Relaxed structures from a DFT study of a single Mo adatom on Mo(110) with Pb in a quarter of its top layer

They can include metastable forms and reference structures, such as a clean host or a free molecule. Learned potentials proposed many of the starting structures, and made any amorphous part.

A clean slab (Mo60Pb4), relaxed in r2SCAN+rVV10 with the first 32 atoms held:
64
Lattice="10.8887 0 0 -3.6296 10.266 0 0 0 22.2" pbc="T T F"
Mo 0 0 2
Mo 2.722 0 2
Mo 5.444 0 2
Mo 8.166 0 2
Mo -0.907 2.567 2
Mo 1.815 2.567 2
Mo 4.537 2.567 2
Mo 7.259 2.567 2
Mo -1.815 5.133 2
Mo 0.907 5.133 2
Mo 3.63 5.133 2
Mo 6.352 5.133 2
Mo -2.722 7.699 2
Mo 0 7.699 2
Mo 2.722 7.699 2
Mo 5.444 7.699 2
Mo 0.907 1.283 4.223
Mo 3.63 1.283 4.223
Mo 6.352 1.283 4.223
Mo 9.074 1.283 4.223
Mo 0 3.85 4.223
Mo 2.722 3.85 4.223
Mo 5.444 3.85 4.223
Mo 8.166 3.85 4.223
Mo -0.907 6.416 4.223
Mo 1.815 6.416 4.223
Mo 4.537 6.416 4.223
Mo 7.259 6.416 4.223
Mo -1.815 8.983 4.223
Mo 0.907 8.983 4.223
Mo 3.63 8.983 4.223
Mo 6.352 8.983 4.223
Mo 2.682 0.029 6.45
Mo 8.126 0.029 6.45
Mo -0.867 2.538 6.45
Mo 4.577 2.538 6.45
Mo 0.867 5.162 6.45
Mo 6.311 5.162 6.45
Mo -2.682 7.671 6.45
Mo 2.763 7.671 6.45
Mo 1.824 2.58 6.452
Mo 7.269 2.58 6.452
Mo 3.62 5.12 6.452
Mo 9.064 5.12 6.452
Mo 0.009 7.713 6.452
Mo 5.454 7.713 6.452
Mo 1.805 10.252 6.452
Mo 7.25 10.252 6.452
Mo 3.63 1.283 8.537
Mo 9.074 1.283 8.537
Mo 0 3.85 8.537
Mo 5.444 3.85 8.537
Mo 1.815 6.416 8.537
Mo 7.259 6.416 8.537
Mo -1.815 8.983 8.537
Mo 3.63 8.983 8.537
Mo 2.722 3.85 8.568
Mo 8.166 3.85 8.568
Mo 0.907 8.983 8.568
Mo 6.352 8.983 8.568
Pb 0.907 1.283 9.377
Pb 6.352 1.283 9.377
Pb -0.907 6.416 9.377
Pb 4.537 6.416 9.377

A clean slab (Mo60Pb4), relaxed in PBEsol with the first 32 atoms held:
64
Lattice="10.8412 0 0 -3.6138 10.2212 0 0 0 22.1032" pbc="T T F"
Mo 0 0 1.991
Mo 2.71 0 1.991
Mo 5.421 0 1.991
Mo 8.131 0 1.991
Mo -0.903 2.555 1.991
Mo 1.807 2.555 1.991
Mo 4.517 2.555 1.991
Mo 7.228 2.555 1.991
Mo -1.807 5.111 1.991
Mo 0.903 5.111 1.991
Mo 3.614 5.111 1.991
Mo 6.324 5.111 1.991
Mo -2.71 7.666 1.991
Mo 0 7.666 1.991
Mo 2.71 7.666 1.991
Mo 5.421 7.666 1.991
Mo 0.903 1.278 4.204
Mo 3.614 1.278 4.204
Mo 6.324 1.278 4.204
Mo 9.034 1.278 4.204
Mo 0 3.833 4.204
Mo 2.71 3.833 4.204
Mo 5.421 3.833 4.204
Mo 8.131 3.833 4.204
Mo -0.903 6.388 4.204
Mo 1.807 6.388 4.204
Mo 4.517 6.388 4.204
Mo 7.228 6.388 4.204
Mo -1.807 8.944 4.204
Mo 0.903 8.944 4.204
Mo 3.614 8.944 4.204
Mo 6.324 8.944 4.204
Mo 2.673 0.026 6.415
Mo 8.094 0.026 6.415
Mo -0.866 2.529 6.415
Mo 4.554 2.529 6.415
Mo 1.815 2.566 6.422
Mo 7.235 2.566 6.422
Mo 0.866 5.137 6.415
Mo 3.606 5.1 6.422
Mo 6.287 5.137 6.415
Mo 9.027 5.1 6.422
Mo -2.673 7.639 6.415
Mo 2.748 7.639 6.415
Mo 0.008 7.677 6.422
Mo 5.428 7.677 6.422
Mo 1.799 10.21 6.422
Mo 7.22 10.21 6.422
Mo 3.614 1.278 8.492
Mo 9.034 1.278 8.492
Mo 0 3.833 8.492
Mo 2.71 3.833 8.524
Mo 5.421 3.833 8.492
Mo 8.131 3.833 8.524
Mo 1.807 6.388 8.492
Mo 7.228 6.388 8.492
Mo -1.807 8.944 8.492
Mo 0.903 8.944 8.524
Mo 3.614 8.944 8.492
Mo 6.324 8.944 8.524
Pb 0.903 1.278 9.353
Pb 6.324 1.278 9.353
Pb -0.903 6.388 9.353
Pb 4.517 6.388 9.353

A clean slab (Mo60Pb4), relaxed in RPBE with the first 32 atoms held:
64
Lattice="10.9981 0 0 -3.666 10.3691 0 0 0 22.4231" pbc="T T F"
Mo 0 0 2.02
Mo 2.749 0 2.02
Mo 5.499 0 2.02
Mo 8.249 0 2.02
Mo -0.916 2.592 2.02
Mo 1.833 2.592 2.02
Mo 4.583 2.592 2.02
Mo 7.332 2.592 2.02
Mo -1.833 5.185 2.02
Mo 0.916 5.185 2.02
Mo 3.666 5.185 2.02
Mo 6.416 5.185 2.02
Mo -2.749 7.777 2.02
Mo 0 7.777 2.02
Mo 2.75 7.777 2.02
Mo 5.499 7.777 2.02
Mo 0.916 1.296 4.265
Mo 3.666 1.296 4.265
Mo 6.416 1.296 4.265
Mo 9.165 1.296 4.265
Mo 0 3.888 4.265
Mo 2.749 3.888 4.265
Mo 5.499 3.888 4.265
Mo 8.249 3.888 4.265
Mo -0.916 6.481 4.265
Mo 1.833 6.481 4.265
Mo 4.582 6.481 4.265
Mo 7.332 6.481 4.265
Mo -1.833 9.073 4.265
Mo 0.916 9.073 4.265
Mo 3.666 9.073 4.265
Mo 6.416 9.073 4.265
Mo 2.709 0.028 6.513
Mo 8.208 0.028 6.513
Mo -0.876 2.564 6.513
Mo 1.842 2.605 6.518
Mo 4.623 2.564 6.513
Mo 7.341 2.605 6.518
Mo 0.876 5.213 6.513
Mo 3.657 5.171 6.518
Mo 6.375 5.213 6.513
Mo 9.156 5.171 6.518
Mo -2.709 7.748 6.513
Mo 2.79 7.748 6.513
Mo 0.009 7.79 6.518
Mo 5.508 7.79 6.518
Mo 1.824 10.356 6.518
Mo 7.323 10.356 6.518
Mo 3.666 1.296 8.61
Mo 9.165 1.296 8.61
Mo 0 3.888 8.61
Mo 2.749 3.888 8.642
Mo 5.499 3.888 8.61
Mo 8.249 3.888 8.642
Mo 1.833 6.481 8.61
Mo 7.332 6.481 8.61
Mo -1.833 9.073 8.61
Mo 0.916 9.073 8.642
Mo 3.666 9.073 8.61
Mo 6.416 9.073 8.642
Pb 0.916 1.296 9.558
Pb 6.416 1.296 9.558
Pb -0.916 6.481 9.558
Pb 4.582 6.481 9.558
